Relaxed crystal structures

Cu5Sn4 (Pmm2), relaxed in r2SCAN:
{"group": "Pmm2", "cell": {"a": 4.217, "b": 5.159, "c": 7.326}, "sites": [["Cu", "2g", 0, 0.2598, 0.995], ["Cu", "2h", 0.5, 0.2458, 0.5017], ["Cu", "1a", 0, 0, 0.6594], ["Sn", "1a", 0, 0, 0.3077], ["Sn", "1c", 0.5, 0, 0.868], ["Sn", "1b", 0, 0.5, 0.6606], ["Sn", "1d", 0.5, 0.5, 0.1709]]}

Cu5Sn4 (Imm2), relaxed in r2SCAN:
{"group": "Imm2", "cell": {"a": 4.243, "b": 10.17, "c": 7.337}, "sites": [["Cu", "4d", 0, 0.1298, 0.99], ["Cu", "4d", 0, 0.3771, 0.0035], ["Cu", "2a", 0, 0, 0.6564], ["Sn", "2a", 0, 0, 0.3078], ["Sn", "2b", 0, 0.5, 0.3571], ["Sn", "4d", 0, 0.2657, 0.6657]]}

Cu7Sn6 (R32), relaxed in r2SCAN:
{"group": "R32", "cell": {"a": 7.279, "c": 15.134}, "sites": [["Cu", "18f", 0.6775, -0.0041, 0.084], ["Cu", "3a", 0, 0, 0], ["Sn", "9d", 0.3582, 0, 0], ["Sn", "6c", 0, 0, 0.1797], ["Sn", "3b", 0, 0, 0.5]]}

Cu5Sn4 (C2/m), relaxed in r2SCAN:
{"group": "C2/m", "cell": {"a": 12.539, "b": 4.247, "c": 12.52, "beta": 108.69}, "sites": [["Cu", "2a", 0, 0, 0], ["Cu", "2d", 0, 0.5, 0.5], ["Cu", "4i", 0.8851, 0, 0.1343], ["Cu", "4i", 0.7599, 0, 0.2534], ["Cu", "4i", 0.6285, 0, 0.373], ["Cu", "4i", 0.3962, 0, 0.2657], ["Sn", "4i", 0.2213, 0, 0.0878], ["Sn", "4i", 0.5376, 0, 0.141], ["Sn", "4i", 0.264, 0, 0.3992], ["Sn", "4i", 0.9992, 0, 0.3707]]}

Cu9Sn8 (Fmm2), relaxed in r2SCAN:
{"group": "Fmm2", "cell": {"a": 8.374, "b": 10.1, "c": 14.533}, "sites": [["Cu", "4a", 0, 0, 0], ["Cu", "8c", 0, 0.1237, 0.1647], ["Cu", "8c", 0, 0.369, 0.168], ["Cu", "16e", 0.2449, 0.1241, 0.9171], ["Sn", "4a", 0, 0, 0.823], ["Sn", "4a", 0, 0, 0.3316], ["Sn", "8d", 0.264, 0, 0.0901], ["Sn", "8c", 0, 0.2675, -0.0016], ["Sn", "8b", 0.25, 0.25, 0.2515]]}

Cu6Sn5 (C2/m), relaxed in PBEsol:
{"group": "C2/m", "cell": {"a": 21.452, "b": 4.196, "c": 8.856, "beta": 105.24}, "sites": [["Cu", "2a", 0, 0, 0], ["Cu", "2d", 0, 0.5, 0.5], ["Cu", "4i", 0.1026, 0, 0.8934], ["Cu", "4i", 0.202, 0, 0.8011], ["Cu", "4i", 0.3058, 0, 0.7097], ["Cu", "4i", 0.4036, 0, 0.6119], ["Cu", "4i", 0.1158, 0, 0.2219], ["Sn", "4i", 0.0099, 0, 0.3232], ["Sn", "4i", 0.2208, 0, 0.1105], ["Sn", "4i", 0.422, 0, 0.9521], ["Sn", "4i", 0.6189, 0, 0.7077], ["Sn", "4i", 0.8097, 0, 0.4988]]}

Cu5Sn4 (C2), relaxed in r2SCAN:
{"group": "C2", "cell": {"a": 11.036, "b": 7.307, "c": 8.476, "beta": 112.32}, "sites": [["Cu", "4c", 0.2597, 0.003, 0.1322], ["Cu", "4c", 0.1253, 0.3252, 0.0528], ["Cu", "4c", 0.3755, 0.3211, 0.1796], ["Cu", "4c", 0.1223, 0.3481, 0.5639], ["Cu", "4c", 0.377, 0.3501, 0.6901], ["Sn", "2a", 0, -0.0018, 0], ["Sn", "2b", 0, 0.0059, 0.5], ["Sn", "4c", 0.5204, 0.0026, 0.2544], ["Sn", "4c", 0.2444, 0.1459, 0.8429], ["Sn", "4c", 0.2521, 0.1883, 0.3914]]}

Cu5Sn4 (P1), relaxed in r2SCAN:
{"group": "P1", "cell": {"a": 6.635, "b": 8.467, "c": 8.929, "alpha": 90.08, "beta": 89.5, "gamma": 108.53}, "sites": [["Cu", "1a", 0, 0, 0], ["Cu", "1a", 0.682, 0.1696, 0.6587], ["Cu", "1a", 0.321, 0.8245, 0.3444], ["Cu", "1a", 0.0484, 0.0028, 0.2971], ["Cu", "1a", 0.0572, 0.5135, 0.3174], ["Cu", "1a", 0.7142, 0.9373, 0.4637], ["Cu", "1a", 0.7341, 0.4275, 0.4839], ["Cu", "1a", 0.3794, 0.8472, 0.6302], ["Cu", "1a", 0.395, 0.3424, 0.6519], ["Cu", "1a", 0.0629, 0.7649, 0.8057], ["Cu", "1a", 0.0509, 0.2532, 0.805], ["Cu", "1a", 0.7131, 0.6775, 0.9775], ["Cu", "1a", 0.724, 0.1758, 0.9716], ["Cu", "1a", 0.3987, 0.5961, 0.1511], ["Cu", "1a", 0.3788, 0.0888, 0.1281], ["Sn", "1a", 0.6575, 0.9159, 0.1655], ["Sn", "1a", 0.3381, 0.0787, 0.8297], ["Sn", "1a", 0.9701, 0.7464, 0.5102], ["Sn", "1a", 0.0291, 0.2489, 0.4893], ["Sn", "1a", 0.3304, 0.5795, 0.8361], ["Sn", "1a", 0.6682, 0.4099, 0.1713], ["Sn", "1a", 0.7914, 0.4559, 0.7945], ["Sn", "1a", 0.1161, 0.2969, 0.1166], ["Sn", "1a", 0.4348, 0.1362, 0.4248], ["Sn", "1a", 0.7569, 0.9088, 0.7638], ["Sn", "1a", 0.0965, 0.7423, 0.1028], ["Sn", "1a", 0.4536, 0.5935, 0.4606]]}

Cu5Sn4 (P21/c), relaxed in r2SCAN:
{"group": "P2_1/c", "cell": {"a": 9.912, "b": 7.306, "c": 9.831, "beta": 118.03}, "sites": [["Cu", "4e", 0.0561, 0.2259, 0.4424], ["Cu", "4e", 0.1895, 0.7454, 0.3129], ["Cu", "4e", 0.192, 0.5889, 0.0625], ["Cu", "4e", 0.3149, 0.2261, 0.6838], ["Cu", "4e", 0.4305, 0.7439, 0.5675], ["Sn", "4e", 0.071, 0.0967, 0.7143], ["Sn", "4e", 0.1843, 0.5533, 0.5636], ["Sn", "4e", 0.3239, 0.0859, 0.4235], ["Sn", "4e", 0.4571, 0.5936, 0.3311]]}
